Relaxed structures from a DFT study of interstitial O near the interface of amorphous HfO2 on amorphous InGaZnO4

They can include metastable forms and reference structures, such as a clean host or a free molecule. Learned potentials proposed many of the starting structures, and made any amorphous part.

A periodic cell (Ga40Hf80In40O321Zn40, charge -1, net moment 1 μB), relaxed in HSE06:
521
Lattice="11 11 0 -11 11 0 0 0 26.3517" pbc="T T T"
O -4.945 8.41 0.109
O 6.05 8.414 0.12
O -3.117 12.055 0.061
O 7.866 12.051 0.065
In -9.284 9.316 0.234
In 1.718 9.32 0.242
O 4.374 5.728 0.429
O 4.374 16.722 0.432
O -5.821 11.09 0.48
O 5.173 11.093 0.477
Ga 0.886 4.335 0.724
O -7.57 8.277 0.663
O 3.43 8.281 0.665
Ga 0.877 15.336 0.718
In -1.485 2.163 0.874
O -0.599 5.614 0.886
In -1.463 13.152 0.882
O -0.598 16.613 0.891
Zn -5.772 13.03 1.002
Zn 5.233 13.026 1.004
O 0.193 7.981 1.124
O 0.194 18.975 1.121
O -3.337 9.779 1.518
O 7.663 9.783 1.522
Zn -4.024 7.497 1.596
Zn 6.972 7.483 1.59
O -3.809 5.426 1.691
O -3.812 16.414 1.683
In -6.166 9.563 1.808
In 4.84 9.564 1.807
In -1.296 9.546 1.866
O -10.258 10.295 1.854
O 0.744 10.3 1.856
In -9.118 12.037 1.903
In 1.886 12.041 1.906
In -1.297 20.539 1.857
O 0.81 2.864 2.014
O 1.852 5.384 1.978
O 0.784 13.851 1.997
O 1.851 16.373 1.978
Zn -3.732 11.595 2.053
Zn 7.272 11.595 2.067
Ga -1.992 5.515 2.218
In 3.637 6.606 2.189
O -7.351 13.144 2.204
O 3.65 13.15 2.204
Ga -1.996 16.51 2.217
In 3.635 17.606 2.19
O -2.218 7.449 2.316
O -2.223 18.442 2.315
O -4.391 13.421 2.374
O 6.611 13.425 2.374
Ga 0.649 6.772 2.46
Ga 0.645 17.763 2.455
O -1.754 3.676 2.626
O -1.758 14.668 2.626
O -1.748 11.889 2.658
O 9.25 11.904 2.659
O 5.35 7.748 2.779
O -5.651 7.75 2.778
O -7.797 10.44 2.82
O 3.207 10.444 2.818
Zn 2.939 3.77 2.904
Zn 2.947 14.778 2.899
Zn -4.815 15.218 2.907
Zn 6.191 15.221 2.906
O 1.98 7.833 3.115
O 1.977 18.824 3.111
O -5.144 10.842 3.388
O 5.856 10.843 3.394
O 4.494 4.892 3.466
O 4.5 15.893 3.466
O -0.533 5.932 3.634
Ga -9.369 9.614 3.562
Ga 1.637 9.621 3.568
O -0.536 16.926 3.633
Zn -6.762 11.926 3.703
Zn 4.237 11.928 3.707
In 0.103 3.854 3.793
Zn -2.849 13.454 3.828
Zn 8.16 13.46 3.834
In 0.104 14.849 3.788
O -0.712 9.299 3.926
O -0.718 20.297 3.919
O -9.784 11.604 4.094
O 1.222 11.607 4.098
O -3.346 5.991 4.543
In -1.893 7.6 4.516
O -3.347 16.989 4.538
In -1.895 18.598 4.513
O 1.989 4.02 4.594
In -0.807 11.375 4.589
In 10.188 11.371 4.585
O 1.991 15.015 4.587
In -5.215 7.184 4.742
In 5.786 7.182 4.742
Ga -4.158 10.377 4.838
Ga 6.838 10.375 4.846
O 3.677 17.842 4.944
O 3.68 6.848 4.951
O -3.724 8.645 4.978
O 7.274 8.643 4.983
O -4.216 14.273 5.034
O 6.787 14.27 5.042
O -0.799 2.644 5.187
O -2.822 11.662 5.235
O 8.175 11.659 5.238
O -0.788 13.64 5.19
O -8.946 9.429 5.419
O 2.062 9.437 5.425
O -7.255 12.689 5.397
O 3.745 12.693 5.4
In 3.625 4.851 5.546
In 3.626 15.846 5.545
Ga -3.747 4.816 5.898
Ga -3.746 15.815 5.896
Ga -8.004 8.024 6.123
Ga 2.999 8.03 6.131
In -8.985 11.61 6.078
In 2.018 11.614 6.087
Zn -5.562 13.152 6.058
Zn 5.439 13.153 6.064
O -5.37 5.616 6.306
O -5.024 11.084 6.318
O 5.973 11.083 6.325
O -5.368 16.617 6.307
O -1.093 7.496 6.46
O -0.043 10.741 6.492
O -1.091 18.492 6.457
O -0.045 21.734 6.487
O -6.255 8.474 6.713
O 4.744 8.479 6.728
Zn 0.375 8.791 6.759
Zn 0.376 19.785 6.758
Ga -0.371 3.045 6.936
Ga -0.364 14.043 6.939
Ga -3.261 11.968 7.084
Ga 7.735 11.968 7.087
O 0.061 4.758 7.426
O -2.681 4.891 7.404
O 1.808 7.428 7.372
O 0.065 15.756 7.426
O -2.677 15.891 7.4
O 1.813 18.423 7.372
Ga -6.129 10.146 7.459
Ga 4.87 10.15 7.474
O 0.997 1.915 7.577
O 3.285 4.518 7.563
Ga -1.247 6.086 7.583
O 0.999 12.915 7.596
O 3.287 15.509 7.561
Ga -1.243 17.086 7.583
Zn -5.461 6.967 7.728
Zn 5.546 6.969 7.729
O -7.873 10.699 7.687
O 3.126 10.709 7.702
O -4.522 13.239 7.699
O 6.471 13.236 7.711
O -1.811 2.164 7.763
O -1.805 13.163 7.764
Zn 1.734 5.612 8.089
O -2.551 10.586 8.07
O 8.447 10.581 8.063
Zn 1.737 16.607 8.088
In -0.614 11.376 8.43
In 10.385 11.371 8.42
O -3.834 7.291 8.696
O 7.173 7.295 8.697
O 0.584 9.527 8.83
O 0.586 20.52 8.829
In -3.211 3.453 8.932
In -3.203 14.454 8.927
O -5.258 10.41 9.023
O 5.742 10.416 9.038
Zn 2.037 2.266 9.128
Ga -8.636 9.992 9.244
Zn 2.025 13.259 9.159
Ga 4.2 4.538 9.253
O 4.502 6.437 9.259
O -0.771 6.665 9.325
In -3.459 9.199 9.27
In 7.546 9.203 9.275
Ga 2.36 9.996 9.255
Ga 4.194 15.536 9.254
O 4.49 17.439 9.254
O -0.762 17.658 9.326
Zn -5.498 12.383 9.442
Zn 5.498 12.391 9.459
O -7.058 13.684 9.521
O 3.928 13.686 9.549
O -7.384 8.905 10.015
O 3.621 8.907 10.01
O -4.896 15.487 9.993
O 6.091 15.486 9.992
O 2.381 5.412 10.095
Ga -0.116 8.322 10.061
O 2.386 16.388 10.103
Ga -0.111 19.321 10.066
O -8.858 11.472 10.252
O 2.137 11.468 10.274
O -3.831 12.961 10.288
O 7.168 12.963 10.306
O -0.916 11.899 10.388
O 10.078 11.894 10.371
Ga 3.145 7.139 10.542
Ga 3.139 18.131 10.541
O -2.017 3.968 10.611
In -4.695 6.603 10.551
In 6.317 6.605 10.551
O -1.739 9.014 10.592
O -2.003 14.96 10.61
O -1.738 20.002 10.591
Ga -1.403 5.694 10.782
Ga -1.393 16.687 10.783
O 1.369 2.767 10.901
O 1.351 13.754 10.942
O 1.377 7.908 11.064
O -4.538 8.779 11.081
O 6.467 8.782 11.085
Ga -6.107 9.836 11.115
Ga 4.898 9.84 11.112
O 1.378 18.881 11.064
O -5.985 11.663 11.281
O 5.01 11.667 11.295
In -2.672 11.69 11.379
In 8.339 11.694 11.394
Zn -10.36 11.611 11.527
In -7.629 12.854 11.544
Ga 1.693 4.411 11.614
O -2.849 6.444 11.607
Zn 0.635 11.619 11.555
In 3.368 12.852 11.571
Ga 1.687 15.409 11.632
O -2.839 17.436 11.609
Zn -4.232 14.369 11.695
Zn 6.773 14.364 11.712
O -0.019 5.216 11.885
O -6.477 6.731 11.86
O 4.533 6.741 11.863
O -0.018 16.21 11.903
O 3.499 3.931 12.104
O 3.468 14.923 12.162
In -1.148 3.263 12.478
In -2.422 8.454 12.534
In -1.152 14.259 12.489
In -2.414 19.451 12.541
O 0.279 20.942 12.528
O 0.272 9.958 12.565
O -6.767 9.426 12.803
O 4.229 9.423 12.797
Ga 4.453 5.231 12.88
O -3.076 13.182 12.896
O 7.937 13.179 12.918
Ga 4.444 16.234 12.895
Ga 1.036 8.333 12.954
O -2.928 10.513 13.007
O 8.11 10.507 13.018
Ga 1.041 19.33 12.958
O -0.209 1.58 13.119
O -4.827 15.538 13.147
O 6.168 15.542 13.147
O -0.238 12.574 13.183
O -0.622 7.487 13.341
O -8.358 12.037 13.295
O 2.622 12.027 13.315
O 1.998 6.72 13.443
O -0.622 18.488 13.353
O 1.188 3.937 13.539
Zn -5.466 8.307 13.535
Zn 5.527 8.286 13.514
O 1.996 17.712 13.452
O 1.143 14.922 13.593
Zn -3.261 5.813 13.724
Zn -3.265 16.805 13.726
O 7.227 7.644 13.827
O -3.77 7.654 13.836
Zn 10.281 10.737 13.931
O -1.626 4.637 13.973
Zn -0.73 10.736 13.956
O -1.626 15.627 13.996
Hf 0.225 5.73 14.117
Zn -7.769 10.342 14.14
Hf 0.22 16.74 14.135
Zn 3.256 10.337 14.15
Hf 1.426 2.142 14.439
Hf 1.418 13.127 14.468
Hf -3.592 11.983 14.634
O 4.252 5.54 14.701
O 1.835 8.87 14.741
Hf 7.452 11.986 14.674
O 4.254 16.54 14.718
O 1.845 19.873 14.744
O -5.346 13.271 15.072
O 5.655 13.277 15.093
Hf 2.98 7.16 15.261
O 4.712 8.224 15.338
Hf 2.981 18.169 15.274
O -6.285 8.233 15.351
O -2.047 10.901 15.384
O 8.995 10.924 15.399
O -10.36 11.294 15.397
Hf -5.357 15.248 15.408
Hf 5.661 15.254 15.411
O 0.655 11.325 15.511
O -3.662 5.204 15.672
O -4.933 10.84 15.721
O 6.094 10.845 15.739
O -2.575 13.369 15.719
O -3.678 16.201 15.68
O 0.026 2.88 15.777
O 1.653 5.678 15.811
O 8.435 13.365 15.778
O 2.862 13.627 15.843
O -8.104 13.673 15.8
O 1.64 16.686 15.821
O -0.791 6.028 15.895
O 0.082 13.798 15.927
O -0.804 17.023 15.916
O -7.701 10.774 16.058
O 3.341 10.755 16.054
Hf -1.806 4.274 16.185
Hf -1.823 15.284 16.199
Hf -6.503 12.286 16.513
Hf 4.521 12.274 16.528
Hf -0.91 1.185 16.596
Hf -1.01 12.169 16.574
Hf 1.302 9.745 16.719
Hf -9.671 9.813 16.731
Hf -5.137 9.038 16.801
Hf 5.84 9.05 16.792
O -3.466 8.038 16.945
O 7.526 8.088 16.929
O 2.404 7.87 17.136
O -0.187 8.262 17.149
O 2.409 18.867 17.136
O -0.169 19.269 17.137
O -5.64 15.271 17.339
O 5.387 15.279 17.343
Hf 0.604 6.4 17.433
Hf 0.606 17.427 17.446
Hf 1.724 3.305 17.453
Hf 1.754 14.356 17.479
O 1.1 1.369 17.639
O -0.119 4.328 17.608
O -0.123 15.342 17.646
O 10.364 10.54 17.831
O -0.527 10.614 17.806
O -5.882 7.406 17.918
O 5.102 7.413 17.92
O -2.662 4.631 17.965
O -5.194 12.472 18.035
O -2.699 15.621 17.963
Hf -1.949 8.762 18.148
O 5.831 12.463 18.052
Hf -1.944 19.772 18.131
Hf -4.219 6.103 18.174
Hf -4.265 17.103 18.175
O -1.58 1.997 18.337
O -1.67 12.985 18.301
O -7.575 13.289 18.26
O 3.463 13.29 18.259
O -8.695 10.172 18.401
O 2.245 10.273 18.354
O -5.884 9.906 18.532
O 5.081 9.922 18.53
O -3.055 10.406 18.549
O 2.105 16.141 18.549
O 2.074 5.178 18.561
O 7.925 10.394 18.628
O 1.027 12.986 18.656
Hf -7.45 8.491 19.016
Hf 3.534 8.508 19.017
O -2.856 7.195 19.224
Hf -5.825 14.205 19.159
Hf 5.209 14.212 19.154
O -2.891 18.175 19.195
O 1.005 2.56 19.324
Hf -1.096 3.801 19.331
O -0.415 6.112 19.316
Hf -1.174 14.786 19.305
O -0.407 17.11 19.321
Hf -1.343 11.411 19.644
Hf -8.533 11.872 19.64
O -5.158 5.285 19.703
O 1.648 7.798 19.697
Hf -4.717 11.249 19.746
Hf 9.61 11.433 19.661
Hf 2.544 11.851 19.684
O -5.183 16.273 19.706
O 1.676 18.744 19.693
Hf 6.287 11.247 19.769
O -1.015 9.039 19.964
O -1.024 19.864 19.994
O -4.2 13.492 20.172
O 6.818 13.474 20.17
O -6.491 12.26 20.344
Hf 1.39 5.806 20.375
O 4.531 12.272 20.377
Hf 1.382 16.751 20.375
O -2.386 4.762 20.527
O -10.509 11.16 20.524
O -2.367 15.781 20.544
O -8.038 9.927 20.645
O 2.982 9.927 20.618
O 0.512 11.203 20.624
O -6.734 7.596 20.678
O 4.246 7.589 20.657
O 0.42 15.019 20.723
O -1.353 2.231 20.809
O -1.322 13.204 20.757
O -6.865 14.819 20.8
O 4.168 14.827 20.794
Hf -1.735 6.64 20.936
O -2.909 11.168 20.917
Hf -1.737 17.713 20.894
O 0.313 4.21 20.953
Hf 0.789 9.145 21.048
O 8.08 11.187 20.968
Hf 0.814 20.111 21.017
O -5.015 9.913 21.439
O 5.973 9.911 21.449
O 2.265 13.005 21.391
O -8.718 12.911 21.474
Hf 4.663 5.708 21.6
Hf 4.688 16.71 21.593
Hf -3.447 3.504 21.724
O 0.157 7.082 21.747
Hf -3.476 14.537 21.724
O 0.174 18.009 21.748
Hf 0.392 2.298 21.844
O -3.069 7.814 21.868
Hf 0.37 13.228 21.864
O -3.101 18.822 21.866
O 2.55 5.948 21.995
O 2.555 16.916 21.983
Hf -6.825 9.22 22.246
O -4.471 5.187 22.282
Hf 4.174 9.216 22.253
Hf -6.883 13.306 22.321
Hf 4.121 13.327 22.319
O -4.493 16.197 22.286
Hf -3.102 9.768 22.382
Hf 7.889 9.769 22.406
O 2.077 8.699 22.613
O -0.932 9.571 22.574
O 2.069 19.675 22.607
O -0.946 20.557 22.567
O 4.024 11.219 22.846
O -2.035 5.634 22.87
O -6.934 11.21 22.854
O -4.834 13.415 22.884
O 6.157 13.411 22.877
O -2.043 16.647 22.864
O -5.897 7.374 23.096
O 5.082 7.377 23.087
O 4.142 4.272 23.215
O -2.296 13.902 23.246
O 4.157 15.278 23.212
O -2.317 2.907 23.295
O 0.563 0.835 23.436
Hf 1.532 6.971 23.448
Hf 1.536 17.947 23.436
O 0.602 11.816 23.457
O 0.392 14.385 23.524
O 0.394 3.386 23.553
Hf -3.75 6.712 23.555
Hf -3.749 17.714 23.553
O -2.496 11.116 24.012
O 8.495 11.099 24.032
O 7.243 8.75 24.123
O -3.739 8.758 24.11
O -7.743 13.092 24.308
O 3.254 13.111 24.3
Hf -1.313 15.421 24.335
Hf -1.307 4.413 24.358
Hf -0.608 10.421 24.374
Hf 10.391 10.423 24.359
O -7.04 9.253 24.503
O 3.968 9.262 24.503
O 0.096 6.028 24.594
O -4.881 11.308 24.59
O 6.11 11.307 24.581
Hf -3.687 12.987 24.566
Hf 7.284 13.001 24.591
O 0.101 17.018 24.595
O 2.954 6.348 24.701
O 2.963 17.332 24.694
O -5.104 5.836 24.892
O 0.614 8.637 24.896
Hf -6.877 11.226 24.874
Hf 4.116 11.233 24.868
O -5.106 16.845 24.888
O 0.61 19.633 24.89
Hf 1.191 2.057 24.991
Hf 1.195 13.068 24.996
Hf 3.995 4.357 25.174
Hf 3.998 15.357 25.171
O -2.505 6.338 25.262
Hf -6.417 7.417 25.311
Hf 4.584 7.421 25.311
O -2.501 17.341 25.26
O -2.75 3.589 25.646
O -2.763 14.595 25.595
O -5.443 14.084 25.746
O 5.564 14.072 25.735
Hf -3.72 10.019 25.781
Hf 7.28 10.022 25.785
O -0.214 0.809 25.919
Hf -0.843 7.275 25.859
O -1.696 9.246 25.889
O -0.212 11.814 25.92
O -0.262 14.345 25.937
Hf -0.841 18.275 25.852
O -1.699 20.241 25.892
O -0.253 3.339 25.952
O 2.258 3.688 26
O 2.255 14.692 26
O -8.629 11.36 26.119
O 2.37 11.374 26.118
Zn -4.137 4.826 26.241
Zn -4.152 15.808 26.234
